Tetragonal V5CoGe2 from first principles

This crystal was built from V5RhSi2 (P-4m2; itself a constructed crystal) by replacing Rh by Co, then replacing Si by Ge.

VASP relaxed the cell in r2SCAN, with PBE PAW potentials (V_sv, Co, Ge_d), a 500 eV cutoff, Gaussian smearing of 0.1 eV. A copy was also relaxed with PBEsol (VASP) and the machine-learned potential MACE-MPA-0.

Computing times, on virtual CPUs of a shared Intel Xeon server
Method | k-points | One run
r2SCAN (VASP) | 8×8×8 | not given
r2SCAN (GPAW) | 8×8×8 | 3.4 min on 8 CPUs
PBEsol (VASP) | 8×8×8 | not given
r2SCAN-L (VASP) | 8×8×8 | not given
MACE-MPA-0 | n/a | under 1 s on 1 CPU
One run is the wall time to compute the 8-atom cell from scratch, at fixed geometry with those k-points, plus any analysis of its bands, orbitals and charges, which differs between methods.

The properties listed below are for a state with no moment on Co. The density of states is a broadened average over interpolated bands, and can be 20% or more from the value at the Fermi level itself.

Formation energy (eV/atom): r2SCAN gives −0.346, PBEsol gives −0.394, MACE-MPA-0 gives −0.313
Volume per atom (Å³): r2SCAN gives 12.80, PBEsol gives 12.56, MACE-MPA-0 gives 12.84
Bulk modulus (GPa): MACE-MPA-0 gives 178
Density of states at E_F (states/eV per atom): r2SCAN gives 0.75, PBEsol gives 0.80

It has no band gap in r2SCAN, and the states at the Fermi level are mainly V d.

At 0 K, MACE-MPA-0 finds no imaginary vibration in a supercell of 64 atoms.

The crystal is tetragonal (P-4m2). Its primitive cell in JSON:
{"lattice_angstrom": [[3.3037, 0.0, 3.3037], [3.3037, 0.0, -3.3037], [0.0, 4.6895, 0.0]], "species": ["Ge", "Ge", "V", "V", "V", "V", "V", "Co"], "fractional": [[0.0, 0.5, 0.7459], [0.5, 0.0, 0.2541], [0.0, 0.0, 0.0], [0.2499, 0.5, 0.2448], [0.5, 0.7501, 0.7552], [0.7501, 0.5, 0.2448], [0.5, 0.2499, 0.7552], [0.0, 0.0, 0.5]]}